Relaxed point defects in Mg2GeSiN4 (Pmn21)

Each is one defect in a periodic cell, named by the atoms that it adds and removes. Nearby atoms may have rearranged, and its site needn't be the most stable one. Unless it was free, the lattice is the bulk crystal's, which may come from another functional.

One interstitial Ag atom (AgGe8Mg16N32Si8, charge +1), loosely relaxed in r2SCAN:
65
Lattice="6.137 5.7014 -5.0826 6.137 -5.7014 -5.0826 -6.137 5.7014 -5.0826" pbc="T T T"
Mg 4.527 4.721 -12.649
N 4.537 6.766 -12.222
N 3.032 3.548 -12.052
N 6.136 3.674 -11.916
Mg 1.594 1.109 -10.418
Mg 4.583 0.97 -10.185
Mg 7.667 0.953 -10.206
Mg 10.759 0.962 -10.218
Ge 3.062 3.719 -10.189
Si 6.099 3.708 -10.164
Mg 1.549 6.68 -10.163
Mg 4.598 6.676 -10.139
N 4.666 4.637 -9.724
N 1.481 4.659 -9.721
N 6.132 2.101 -9.561
N 0.022 7.872 -9.564
N 0.01 2.178 -9.519
N 3.048 2.044 -9.392
N 9.218 1.951 -9.387
N 3.064 7.792 -9.396
Ag 0.601 -0.213 -8.566
Mg 4.587 -0.969 -7.654
Ge 6.114 1.918 -7.71
Si 9.205 1.907 -7.66
Si 3.058 1.963 -7.651
Mg 4.573 4.748 -7.656
Ge 0.018 7.732 -7.696
Si 3.072 7.666 -7.666
Mg 7.66 -0.956 -7.625
Ge -0.041 2.085 -7.611
Mg -1.531 4.799 -7.613
Mg 1.534 4.776 -7.644
N 4.5 1.036 -7.184
N 7.731 1.053 -7.168
N -1.597 6.815 -7.198
N 1.603 6.793 -7.206
N 4.543 6.763 -7.216
N -3.01 3.521 -7.07
N 1.585 1.156 -7.015
N 3.048 3.578 -7.017
N 6.052 3.587 -6.99
N 3.161 -2.195 -6.889
N -0.001 3.74 -6.856
N 6.136 -2.025 -6.849
Mg 1.707 -0.924 -6.705
Si 6.118 3.7 -5.283
Ge -3.023 3.703 -5.205
Ge 3.061 3.746 -5.164
N -4.64 4.648 -5.168
Si 6.159 -1.917 -5.119
Mg 4.62 0.968 -5.096
Si -0.004 3.805 -5.13
Ge 3.184 -2.078 -5.003
Mg 1.526 1.036 -4.831
N 4.695 4.638 -4.69
N -1.477 4.668 -4.657
N 1.495 -1.098 -4.649
N 4.706 -1.05 -4.595
N 1.469 4.655 -4.634
N -0.046 2.212 -4.463
N 3.132 2.106 -4.349
Ge -0.037 2.041 -2.617
Si 3.095 1.99 -2.634
Mg 1.526 -0.995 -2.445
N 1.596 1.095 -2.283

One interstitial Ag atom (AgGe8Mg16N32Si8, charge +3, atomic moments summing to 1.5 μB), relaxed in r2SCAN:
65
Lattice="6.137 5.7014 -5.0826 6.137 -5.7014 -5.0826 -6.137 5.7014 -5.0826" pbc="T T T"
Mg 4.587 4.744 -12.756
N 4.538 6.736 -12.253
N 3.069 3.547 -12.062
N 6 3.591 -11.887
Mg 1.509 1.029 -10.323
Mg 4.628 1.026 -10.32
Mg 7.651 0.946 -10.214
Mg 10.759 0.946 -10.214
Si 0.078 3.71 -10.152
Si 6.057 3.709 -10.151
Ge 3.068 3.753 -10.197
Mg 1.534 6.64 -10.169
Mg 4.602 6.64 -10.17
N 1.477 4.643 -9.684
N 4.658 4.643 -9.684
N 0.034 7.886 -9.551
N 0.007 2.117 -9.513
N 6.13 2.116 -9.513
N 9.205 1.95 -9.43
N 3.068 2.08 -9.391
N 3.068 7.757 -9.434
Ag 3.061 -0.267 -8.575
Mg 7.689 -0.958 -7.673
Si 9.206 1.867 -7.707
Ge -0.021 1.962 -7.664
Ge 6.158 1.961 -7.664
Mg -1.522 4.735 -7.657
Ge 0.011 7.693 -7.701
Si 3.069 7.668 -7.69
Si 3.07 2.063 -7.632
Mg 1.535 4.789 -7.622
Mg 4.602 4.79 -7.623
N -1.603 6.759 -7.297
N 7.737 1.035 -7.17
N -3.068 3.502 -7.158
N 1.602 6.798 -7.209
N 4.537 6.798 -7.208
N 1.626 1.109 -7.123
N 4.512 1.107 -7.124
Mg 4.725 -0.955 -6.961
N 3.069 3.632 -6.987
N 3.069 -2.159 -6.94
Mg 1.412 -0.954 -6.949
N 0.018 3.641 -6.89
N 6.117 3.641 -6.892
N 6.275 -2.11 -6.805
Ge -3.069 3.612 -5.321
Si 0.01 3.767 -5.157
Si 6.125 3.767 -5.158
Ge 3.069 -2.075 -5.054
Ge 3.068 3.776 -5.135
Mg 1.536 1.013 -4.963
Mg 4.601 1.012 -4.968
N -4.635 4.658 -4.896
N -1.505 4.657 -4.889
N 1.442 -1.08 -4.726
N 4.693 -1.08 -4.727
N 1.449 4.655 -4.661
N 4.687 4.656 -4.662
N -0.034 2.184 -4.469
N 3.07 2.125 -4.338
Mg 1.522 -0.967 -2.572
Ge -0.011 1.992 -2.619
Si 3.07 1.964 -2.622
N 1.605 1.059 -2.217

One interstitial Ag atom (AgGe8Mg16N32Si8, charge -1), loosely relaxed in r2SCAN:
65
Lattice="6.137 5.7014 -5.0826 6.137 -5.7014 -5.0826 -6.137 5.7014 -5.0826" pbc="T T T"
Mg 4.741 4.735 -12.918
N 3.184 3.601 -12.293
N 4.528 6.727 -12.294
N 6.169 3.644 -11.971
Ge 3.33 4.692 -10.723
Mg 1.51 0.859 -10.222
Mg 4.618 0.922 -10.247
Mg 10.707 0.935 -10.212
Si 6.174 3.73 -10.234
Mg 1.545 6.618 -10.2
Mg 4.655 6.766 -10.166
Mg 7.644 0.941 -10.126
N 4.923 4.761 -9.718
N 6.101 2.122 -9.567
N 0.025 7.868 -9.551
N -0.061 2.138 -9.533
Ag 2.071 3.307 -9.452
N 9.19 1.98 -9.422
N 0.746 4.943 -9.374
N 3.069 7.756 -9.407
N 3.095 1.558 -9.258
Mg 1.556 -0.971 -7.67
Mg 7.667 -0.972 -7.681
Si 9.19 1.92 -7.69
Ge 6.109 1.97 -7.694
Mg -1.499 4.692 -7.698
Mg 4.576 4.698 -7.678
Si 3.078 7.645 -7.686
Ge 0.048 7.683 -7.702
Mg 4.594 -0.958 -7.624
Si 3.098 1.764 -7.58
Ge -0.004 1.94 -7.644
Mg 1.447 4.793 -7.417
N 7.704 1.063 -7.241
N -1.559 6.735 -7.241
N 4.543 6.762 -7.194
N 1.547 1 -7.062
N 1.638 6.801 -7.119
N 3.062 -2.162 -7.04
N 4.605 1.011 -7.044
N -3.055 3.523 -7.002
N 3.055 3.459 -7.016
N 6.138 3.643 -6.915
N 6.131 -2.023 -6.813
N -0.051 3.576 -6.81
Ge 2.945 -2.073 -5.177
Ge 3.08 3.642 -5.157
Si 6.142 3.72 -5.192
Si 5.871 -1.879 -5.086
Ge -3.062 3.706 -5.141
Si -0.003 3.718 -5.105
Mg 1.523 0.886 -5.004
Mg 4.681 0.878 -4.987
N 4.679 4.623 -4.761
N 4.386 -1.121 -4.661
N -4.693 4.597 -4.68
N 1.475 4.615 -4.703
N 1.464 -1.136 -4.62
N -1.447 4.607 -4.626
N 3.091 1.986 -4.356
N 0.045 2.158 -4.387
Mg 1.553 -0.988 -2.561
Si 3.124 1.952 -2.623
Ge 0.014 2.002 -2.542
N 1.641 1.076 -2.114

One interstitial Ag atom (AgGe8Mg16N32Si8, charge -3), loosely relaxed in r2SCAN:
65
Lattice="6.137 5.7014 -5.0826 6.137 -5.7014 -5.0826 -6.137 5.7014 -5.0826" pbc="T T T"
N 6.517 5.138 -14.394
Mg 4.863 4.725 -13.078
N 3.247 3.593 -12.33
N 4.572 6.686 -12.311
N 6.172 3.604 -11.887
Ge 3.426 4.711 -10.774
Mg 1.542 0.719 -10.186
Mg 4.665 0.887 -10.242
Si 6.198 3.705 -10.175
Mg 1.579 6.725 -10.209
Mg 4.658 6.796 -10.173
Mg 10.889 0.829 -10.135
Mg 7.707 0.894 -10.131
N 4.962 4.761 -9.656
Ag 2.115 3.274 -9.597
N 9.271 1.935 -9.459
N 6.141 2.096 -9.517
N -0.009 2.246 -9.54
N 0.812 5.001 -9.464
N 0.014 7.96 -9.524
N 3.107 7.796 -9.404
N 3.115 1.495 -9.28
Mg 1.504 -0.973 -7.718
Mg 4.602 -0.951 -7.661
Mg 7.707 -0.981 -7.696
Ge 0.048 1.905 -7.685
Si 9.251 1.899 -7.717
Mg -1.474 4.658 -7.695
Ge 0.063 7.693 -7.678
Si 3.107 7.657 -7.694
Si 3.098 1.735 -7.615
Ge 6.141 1.99 -7.646
Mg 4.557 4.708 -7.596
Mg 1.449 4.777 -7.528
N 7.742 1.065 -7.247
N -1.541 6.715 -7.248
N 4.571 6.782 -7.162
N 2.992 3.414 -7.12
N -2.978 3.475 -7.06
N 1.66 6.782 -7.134
N 3.054 -2.147 -7.039
N 1.594 0.984 -7.026
N 4.625 1.028 -7.034
N 6.148 -2.006 -6.837
N -0.006 3.546 -6.83
N 6.161 3.68 -6.836
Ge 2.989 -2.1 -5.171
Ge 2.887 3.521 -5.242
Si 5.906 -1.833 -5.105
Si 0.008 3.695 -5.118
Si 5.885 3.849 -5.118
Ge -3.053 3.869 -5.138
Mg 1.504 0.801 -4.995
Mg 4.704 0.896 -4.977
N 4.29 4.543 -4.906
N 4.415 -1.1 -4.672
N 1.436 4.576 -4.698
N 1.504 -1.191 -4.566
N -1.314 4.623 -4.621
N 3.054 1.9 -4.361
N 0.073 2.127 -4.39
Si 3.137 1.935 -2.63
Mg 1.612 -1.025 -2.512
Ge 0.033 1.999 -2.533
N 1.657 1.064 -2.082

One interstitial Ag atom (AgGe8Mg16N32Si8, charge -2, atomic moments summing to 0.7 μB), loosely relaxed in r2SCAN:
65
Lattice="6.137 5.7014 -5.0826 6.137 -5.7014 -5.0826 -6.137 5.7014 -5.0826" pbc="T T T"
Mg 4.739 4.763 -12.894
N 3.201 3.602 -12.377
N 4.544 6.762 -12.333
N 6.185 3.652 -11.98
Ge 3.303 4.646 -10.727
Mg 1.495 0.873 -10.242
Mg 4.592 0.923 -10.246
Mg 10.702 0.94 -10.208
Si 6.171 3.745 -10.241
Mg 1.543 6.591 -10.196
Mg 4.642 6.757 -10.221
Mg 7.621 0.942 -10.125
N 4.952 4.803 -9.741
N -0.06 2.143 -9.551
N 6.073 2.131 -9.572
N 0.033 7.885 -9.553
N 9.171 1.969 -9.437
Ag 2.115 3.27 -9.361
N 3.069 7.755 -9.42
N 0.633 5.01 -9.285
N 3.062 1.387 -9.182
Mg 7.69 -0.956 -7.675
Mg 1.566 -0.947 -7.699
Si 9.196 1.927 -7.703
Ge 0.018 1.956 -7.656
Ge 6.099 1.98 -7.692
Mg -1.452 4.697 -7.736
Mg 4.566 4.696 -7.714
Si 3.078 7.648 -7.698
Ge 0.05 7.689 -7.707
Mg 4.597 -0.94 -7.621
Si 3.09 1.721 -7.54
Mg 1.449 4.798 -7.408
N 7.701 1.085 -7.246
N -1.563 6.739 -7.244
N 4.539 6.768 -7.19
N 3.06 -2.156 -7.063
N 1.644 6.811 -7.112
N 1.523 0.992 -7.007
N 4.627 1.014 -7.003
N 3.065 3.44 -7
N -3.037 3.534 -7.013
N 6.131 3.658 -6.923
N 6.146 -2.003 -6.806
N -0.043 3.577 -6.798
Ge 2.935 -2.086 -5.197
Si 6.139 3.73 -5.2
Si 5.893 -1.864 -5.068
Ge 3.093 3.637 -5.139
Ge -3.054 3.712 -5.149
Si 0.001 3.714 -5.1
Mg 4.722 0.847 -4.957
Mg 1.499 0.869 -4.974
N 4.687 4.632 -4.754
N 4.365 -1.146 -4.684
N -4.694 4.601 -4.706
N 1.478 4.614 -4.701
N 1.47 -1.152 -4.609
N -1.435 4.605 -4.625
N 3.097 1.959 -4.379
N 0.029 2.158 -4.379
Mg 1.562 -0.99 -2.556
Si 3.126 1.954 -2.646
Ge 0.009 2.017 -2.537
N 1.639 1.078 -2.131

One interstitial Ag atom (AgGe8Mg16N32Si8, atomic moments summing to 0.7 μB), loosely relaxed in r2SCAN:
65
Lattice="6.137 5.7014 -5.0826 6.137 -5.7014 -5.0826 -6.137 5.7014 -5.0826" pbc="T T T"
Mg 4.567 4.748 -12.667
N 4.439 6.756 -12.167
N 3.054 3.563 -12.052
N 6.131 3.641 -11.892
Mg 1.582 1.134 -10.417
Mg 7.664 0.947 -10.209
Mg 4.581 0.963 -10.184
Mg 10.771 0.964 -10.2
Ge 3.065 3.729 -10.187
Si 6.097 3.699 -10.152
Mg 1.549 6.69 -10.17
Mg 4.586 6.668 -10.123
N 4.672 4.631 -9.705
N 1.479 4.675 -9.731
N 6.129 2.094 -9.559
N -0.001 2.215 -9.563
N 0.02 7.882 -9.56
N 3.053 2.049 -9.391
N 9.211 1.95 -9.388
N 3.059 7.798 -9.389
Ag 0.658 -0.209 -8.597
Mg 4.567 -0.957 -7.667
Ge 6.114 1.918 -7.707
Si 9.18 1.907 -7.653
Ge 0.016 7.721 -7.692
Si 3.067 7.668 -7.662
Mg 7.674 -0.941 -7.639
Ge -0.042 1.967 -7.625
Si 3.081 1.962 -7.638
Mg 1.52 4.743 -7.65
Mg -1.518 4.769 -7.621
Mg 4.575 4.761 -7.642
N 4.522 1.041 -7.186
N 7.713 1.06 -7.167
N -1.6 6.797 -7.2
N 1.604 6.774 -7.21
N 4.541 6.776 -7.208
N -3.019 3.528 -7.086
N 3.059 3.589 -7.034
N 6.05 3.593 -6.989
N 3.144 -2.194 -6.885
N 6.133 -1.99 -6.873
N 1.699 1.148 -6.936
N -0.005 3.666 -6.874
Mg 1.683 -0.916 -6.687
Si 6.114 3.718 -5.28
Ge -3.019 3.7 -5.219
Ge 3.052 3.748 -5.178
Si -0.004 3.779 -5.15
N -4.626 4.648 -5.197
Si 6.152 -1.894 -5.137
Mg 4.611 0.982 -5.106
Ge 3.18 -2.074 -4.999
Mg 1.542 1.036 -4.816
N 4.673 4.641 -4.707
N -1.469 4.657 -4.675
N 1.486 -1.102 -4.631
N 4.699 -1.031 -4.605
N 1.452 4.65 -4.65
N -0.046 2.198 -4.453
N 3.138 2.118 -4.335
Si 3.105 2.001 -2.627
Ge -0.039 2.059 -2.606
Mg 1.525 -0.982 -2.427
N 1.599 1.117 -2.277

One interstitial Ag atom (AgGe8Mg16N32Si8, charge +2, atomic moments summing to 0.8 μB), relaxed in r2SCAN:
65
Lattice="6.137 5.7014 -5.0826 6.137 -5.7014 -5.0826 -6.137 5.7014 -5.0826" pbc="T T T"
Ag 6.159 5.435 -13.615
N 4.568 6.805 -12.201
N 2.974 3.501 -12.014
Mg 4.453 4.751 -12.019
N 6.139 3.636 -11.925
Mg 1.556 1.023 -10.328
Mg 10.721 1.017 -10.319
Mg 4.596 0.958 -10.211
Mg 7.679 0.958 -10.212
Si 6.136 3.683 -10.175
Mg 1.535 6.656 -10.171
Ge 2.979 3.652 -10.142
Mg 4.609 6.722 -10.032
N 4.644 4.619 -9.803
N 1.453 4.645 -9.689
N 6.137 2.087 -9.564
N 0.002 7.859 -9.592
N 0 2.172 -9.534
N 3.053 1.988 -9.39
N 9.222 1.985 -9.389
N 3.033 7.792 -9.418
Mg 4.609 -0.975 -7.654
Mg 7.664 -0.974 -7.653
Si 3.076 1.921 -7.665
Ge 6.136 1.889 -7.719
Si 9.199 1.92 -7.664
Mg 4.59 4.721 -7.655
Ge 0.002 7.709 -7.724
Si 3.062 7.661 -7.697
Ge -0.002 2.125 -7.64
Mg -1.539 4.791 -7.619
Mg 1.54 4.789 -7.62
N 4.544 6.757 -7.3
N 4.519 1.028 -7.176
N 7.755 1.03 -7.175
N -1.597 6.801 -7.213
N 1.6 6.799 -7.213
N 1.569 1.102 -7.118
N -3.043 3.534 -7.026
N 3.045 3.536 -7.025
N 6.134 3.58 -7.032
N 3.165 -2.201 -6.928
N 6.137 -2.031 -6.852
Mg 1.689 -0.949 -6.908
N 0.001 3.752 -6.857
Si 6.135 3.666 -5.332
Ge -3.041 3.719 -5.162
Ge 3.045 3.722 -5.161
Ge 3.162 -2.053 -5.055
Si 6.138 -1.92 -5.125
Mg 4.604 0.954 -5.089
Si 0.001 3.808 -5.13
Mg 1.528 1.023 -4.94
N -4.696 4.654 -4.95
N 4.7 4.654 -4.927
N 1.494 -1.084 -4.717
N -1.477 4.663 -4.653
N 1.478 4.663 -4.652
N 4.686 -1.057 -4.604
N -0.001 2.217 -4.463
N 3.107 2.091 -4.337
Mg 1.546 -0.981 -2.565
Ge -0.001 2.033 -2.615
Si 3.078 1.96 -2.617
N 1.595 1.057 -2.224

One interstitial Al atom (AlGe8Mg16N32Si8, charge +3), loosely relaxed in r2SCAN:
65
Lattice="6.137 5.7014 -5.0826 6.137 -5.7014 -5.0826 -6.137 5.7014 -5.0826" pbc="T T T"
Mg 4.581 4.711 -12.78
N 3.046 3.554 -12.151
N 4.409 6.682 -12.194
N 6.103 3.707 -11.952
Ge 3.173 3.764 -10.335
Mg 1.516 0.9 -10.246
Mg 4.571 0.972 -10.195
Mg 10.747 0.98 -10.209
Si 6.136 3.778 -10.223
Mg 1.516 6.647 -10.141
Mg 4.557 6.659 -10.084
Mg 7.655 1.104 -10.047
N 1.472 4.565 -9.674
N 4.674 4.656 -9.718
N 0.073 2.2 -9.45
N 6.059 2.182 -9.527
N -0.008 7.857 -9.532
N 2.957 2.115 -9.357
N 9.263 2.076 -9.39
N 3.034 7.759 -9.392
Al 1.502 3.141 -8.478
Mg 4.613 -0.981 -7.693
Mg 7.656 -0.954 -7.718
Ge 6.137 2.01 -7.674
Si 9.152 1.96 -7.668
Ge -0.024 7.747 -7.668
Si 3.061 7.713 -7.662
Mg 1.53 -0.979 -7.649
Ge -0.193 1.812 -7.557
Si 3.174 1.822 -7.606
Mg -1.537 4.737 -7.642
Mg 4.585 4.744 -7.639
N 4.584 1.015 -7.16
N 1.579 1.082 -7.213
N 7.707 1.052 -7.21
N -1.615 6.779 -7.196
N 4.525 6.788 -7.204
N 2.977 3.51 -7.081
N 1.588 6.939 -7.085
N 3.092 -2.093 -7.002
N -3.062 3.544 -6.997
N 0.086 3.591 -6.977
N 6.145 -2.046 -6.907
N 6.107 3.656 -6.874
Mg 1.555 5.029 -6.944
Si 6.049 -1.906 -5.211
Si -0.021 3.729 -5.168
Ge 3.056 -1.964 -5.144
Mg 1.521 0.932 -5.078
Ge -3.094 3.7 -5.144
Ge 3.089 3.68 -5.135
Si 6.136 3.743 -5.147
Mg 4.621 0.951 -5.05
N 1.464 4.678 -4.796
N -4.684 4.635 -4.656
N -1.461 4.632 -4.72
N 4.651 4.644 -4.698
N 1.461 -1.072 -4.642
N 4.657 -1.054 -4.65
N -0.004 2.149 -4.501
N 3.053 2.032 -4.362
Mg 1.528 -0.974 -2.554
Si 3.056 1.928 -2.624
Ge -0.006 1.98 -2.627
N 1.588 1.065 -2.138

One interstitial Al atom (AlGe8Mg16N32Si8, charge +1), loosely relaxed in r2SCAN:
65
Lattice="6.137 5.7014 -5.0826 6.137 -5.7014 -5.0826 -6.137 5.7014 -5.0826" pbc="T T T"
Mg 4.567 4.72 -12.74
N 3.044 3.55 -12.1
N 4.032 6.623 -12.063
N 6.119 3.692 -11.969
Ge 3.146 3.752 -10.259
Mg 1.553 0.891 -10.238
Mg 4.613 0.968 -10.226
Mg 10.762 0.995 -10.182
Si 6.148 3.793 -10.246
Mg 1.532 6.632 -10.175
Mg 7.664 1.046 -10.128
Mg 4.547 6.656 -10.033
N 4.694 4.651 -9.701
N 6.106 2.196 -9.57
N 0.011 7.862 -9.551
N 0.074 2.142 -9.531
N 1.477 4.49 -9.522
N 3.05 2.094 -9.375
N 9.22 2.078 -9.391
N 3.025 7.774 -9.383
Al 1.389 2.751 -8.291
Mg 4.629 -0.95 -7.684
Mg 7.683 -0.929 -7.73
Si 9.044 1.976 -7.66
Ge 6.183 2.073 -7.709
Ge -0.003 7.744 -7.689
Si 3.065 7.733 -7.661
Mg 1.523 -0.86 -7.626
Si 3.4 1.874 -7.625
Mg -1.504 4.663 -7.637
Mg 4.622 4.796 -7.627
Ge -0.386 1.383 -7.406
Mg 1.556 4.962 -7.275
N 4.767 1.038 -7.159
N 1.999 1.084 -7.211
N 7.625 1.072 -7.217
N -1.593 6.758 -7.223
N 4.538 6.823 -7.2
N 3.078 3.55 -7.082
N 1.606 6.902 -7.122
N 3.087 -2.077 -7.008
N 0.076 3.458 -6.966
N -3.105 3.573 -7.009
N 6.174 -2.011 -6.89
N 6.142 3.718 -6.879
Ge 3.064 -1.959 -5.15
Si 6.096 -1.953 -5.165
Mg 1.561 0.983 -5.193
Si 0.008 3.702 -5.21
Ge 3.101 3.698 -5.169
Mg 4.632 0.949 -5.058
Ge -3.09 3.708 -5.149
Si 6.155 3.765 -5.143
N 1.474 4.66 -4.81
N 1.469 -1.036 -4.671
N -1.442 4.623 -4.738
N 4.667 4.65 -4.68
N 4.677 -1.07 -4.646
N -4.667 4.637 -4.64
N 0.013 2.143 -4.473
N 3.077 2.058 -4.346
Mg 1.54 -0.917 -2.592
Si 3.073 1.943 -2.615
Ge 0.027 2.014 -2.604
N 1.612 1.079 -2.123

One interstitial Al atom (AlGe8Mg16N32Si8, charge +2, atomic moments summing to 0.7 μB), loosely relaxed in r2SCAN:
65
Lattice="6.137 5.7014 -5.0826 6.137 -5.7014 -5.0826 -6.137 5.7014 -5.0826" pbc="T T T"
Mg 4.585 4.729 -12.762
N 3.057 3.555 -12.117
N 4.187 6.65 -12.125
N 6.119 3.707 -11.961
Ge 3.173 3.754 -10.287
Mg 1.54 0.882 -10.237
Mg 4.602 0.965 -10.215
Mg 10.749 0.98 -10.193
Si 6.151 3.784 -10.234
Mg 7.662 1.062 -10.105
Mg 1.53 6.629 -10.149
Mg 4.563 6.657 -10.07
N 4.695 4.653 -9.705
N 0.068 2.152 -9.473
N 6.092 2.185 -9.549
N 1.48 4.506 -9.547
N 0.01 7.856 -9.541
N 3.018 2.093 -9.369
N 9.234 2.074 -9.393
N 3.039 7.76 -9.386
Al 1.471 2.923 -8.394
Mg 4.64 -0.976 -7.692
Mg 7.68 -0.948 -7.731
Ge 6.17 2.034 -7.689
Si 9.087 1.969 -7.665
Si 3.071 7.723 -7.66
Ge -0.005 7.753 -7.679
Mg 1.541 -0.92 -7.641
Si 3.315 1.84 -7.608
Mg -1.518 4.691 -7.63
Mg 4.612 4.771 -7.63
Ge -0.278 1.592 -7.517
N 4.696 1.014 -7.152
N 1.815 1.095 -7.221
N 7.665 1.053 -7.204
Mg 1.545 4.994 -7.169
N -1.591 6.768 -7.213
N 4.536 6.806 -7.194
N 3.039 3.525 -7.087
N 1.602 6.922 -7.106
N 3.101 -2.083 -7.007
N 0.081 3.482 -6.98
N -3.088 3.56 -7.006
N 6.176 -2.034 -6.88
N 6.131 3.683 -6.88
Si 6.074 -1.937 -5.17
Si 0.003 3.702 -5.201
Ge 3.096 3.691 -5.162
Ge 3.063 -1.965 -5.147
Mg 1.555 0.961 -5.135
Ge -3.087 3.695 -5.149
Si 6.151 3.749 -5.149
Mg 4.635 0.944 -5.04
N 1.469 4.663 -4.817
N 1.473 -1.051 -4.659
N -1.442 4.619 -4.739
N 4.664 4.642 -4.694
N 4.67 -1.069 -4.638
N -4.669 4.626 -4.648
N 0.014 2.141 -4.478
N 3.074 2.05 -4.349
Mg 1.536 -0.943 -2.575
Si 3.075 1.938 -2.615
Ge 0.018 1.992 -2.608
N 1.611 1.073 -2.124

One interstitial Na atom (Ge8Mg16N32NaSi8, charge -1), loosely relaxed in r2SCAN:
65
Lattice="6.137 5.7014 -5.0826 6.137 -5.7014 -5.0826 -6.137 5.7014 -5.0826" pbc="T T T"
Mg 4.56 4.75 -12.721
N 4.196 6.685 -12.154
N 3.032 3.572 -12.074
N 6.109 3.693 -11.977
Mg 1.521 0.939 -10.176
Mg 4.658 0.943 -10.178
Mg 7.676 1.011 -10.166
Mg 10.69 0.979 -10.232
Ge 3.099 3.715 -10.224
Si 6.139 3.791 -10.25
Mg 1.48 6.652 -10.2
Mg 4.555 6.658 -10.108
N 1.444 4.61 -9.681
N 4.673 4.64 -9.721
N -0.082 2.125 -9.621
N 6.168 2.2 -9.602
N -0.044 7.868 -9.561
N 3.146 2.014 -9.382
N 9.19 2.088 -9.403
N 3.01 7.751 -9.416
Na 1.469 2.836 -8.314
Mg 7.628 -0.915 -7.668
Si 9.12 1.994 -7.673
Ge 6.297 2.126 -7.739
Mg -1.521 4.707 -7.66
Ge -0.033 7.729 -7.699
Si 3.038 7.658 -7.69
Mg 1.535 -0.894 -7.603
Mg 4.474 -0.864 -7.577
Ge -0.273 1.588 -7.553
Si 3.437 1.82 -7.605
Mg 4.617 4.75 -7.642
Mg 1.52 4.859 -7.382
N 4.93 1.108 -7.22
N 7.724 1.104 -7.207
N -1.613 6.772 -7.179
N 1.567 6.82 -7.171
N 4.506 6.761 -7.237
N 3.041 -2.194 -6.998
N 3.139 3.507 -6.995
N -3.097 3.596 -7.003
N 6.091 -2.004 -6.91
N 2.481 0.676 -6.909
N -0.038 3.558 -6.867
N 6.179 3.76 -6.872
Ge 3.029 -1.954 -5.162
Si 6.067 -1.956 -5.173
Mg 1.572 0.974 -5.176
Mg 4.522 0.97 -5.181
Si -0.04 3.723 -5.152
Ge -3.094 3.721 -5.13
Ge 3.085 3.703 -5.13
Si 6.138 3.782 -5.136
N 4.638 -1.039 -4.673
N 1.452 4.657 -4.728
N 1.435 -1.044 -4.626
N -4.68 4.644 -4.617
N -1.488 4.623 -4.628
N 4.663 4.666 -4.648
N 0.001 2.131 -4.459
N 3.058 2.082 -4.282
Mg 1.554 -0.876 -2.564
Ge -0.017 2.018 -2.595
Si 3.056 1.966 -2.572
N 1.589 1.108 -2.078

One interstitial Na atom (Ge8Mg16N32NaSi8, atomic moments summing to 0.7 μB), loosely relaxed in r2SCAN:
65
Lattice="6.137 5.7014 -5.0826 6.137 -5.7014 -5.0826 -6.137 5.7014 -5.0826" pbc="T T T"
Mg 4.599 4.753 -12.722
N 4.239 6.691 -12.16
N 3.075 3.551 -12.111
N 6.132 3.685 -11.953
Ge 3.126 3.732 -10.263
Mg 1.536 0.941 -10.156
Mg 4.638 0.948 -10.209
Mg 10.707 0.962 -10.207
Si 6.146 3.777 -10.224
Mg 1.527 6.665 -10.197
Mg 7.661 1.013 -10.114
Mg 4.567 6.659 -10.11
N 1.462 4.649 -9.748
N 4.689 4.649 -9.72
N -0.063 2.133 -9.577
N 6.128 2.18 -9.555
N 0.007 7.868 -9.539
N 3.144 2.044 -9.41
N 9.2 2.069 -9.399
N 3.039 7.763 -9.395
Na 1.484 3.001 -8.397
Mg 7.677 -0.946 -7.666
Ge 6.17 2.044 -7.693
Si 9.103 1.973 -7.67
Ge -0.004 7.73 -7.678
Si 3.065 7.687 -7.669
Mg 4.604 -0.952 -7.645
Mg 1.546 -0.939 -7.631
Ge -0.216 1.69 -7.59
Si 3.28 1.862 -7.627
Mg -1.524 4.691 -7.648
Mg 4.614 4.752 -7.64
Mg 1.533 4.898 -7.266
N 4.701 1.045 -7.155
N 7.676 1.078 -7.215
N -1.586 6.753 -7.209
N 4.521 6.773 -7.21
N 1.897 0.98 -7.148
N 1.598 6.859 -7.125
N 3.084 -2.129 -6.997
N 3.125 3.533 -6.994
N -3.097 3.571 -7.002
N 6.143 -2.037 -6.907
N -0.027 3.535 -6.877
N 6.147 3.697 -6.867
Si 6.087 -1.942 -5.182
Si -0.023 3.706 -5.152
Ge 3.055 -1.972 -5.14
Mg 1.556 0.959 -5.137
Mg 4.626 0.959 -5.065
Ge -3.082 3.714 -5.139
Ge 3.104 3.687 -5.13
Si 6.146 3.77 -5.133
N 4.655 -1.056 -4.659
N -1.465 4.624 -4.658
N 1.464 4.642 -4.74
N 1.463 -1.055 -4.632
N -4.668 4.638 -4.641
N 4.674 4.647 -4.641
N 0.008 2.124 -4.452
N 3.075 2.037 -4.319
Si 3.076 1.939 -2.593
Ge 0.008 1.986 -2.591
Mg 1.537 -0.925 -2.55
N 1.612 1.079 -2.084
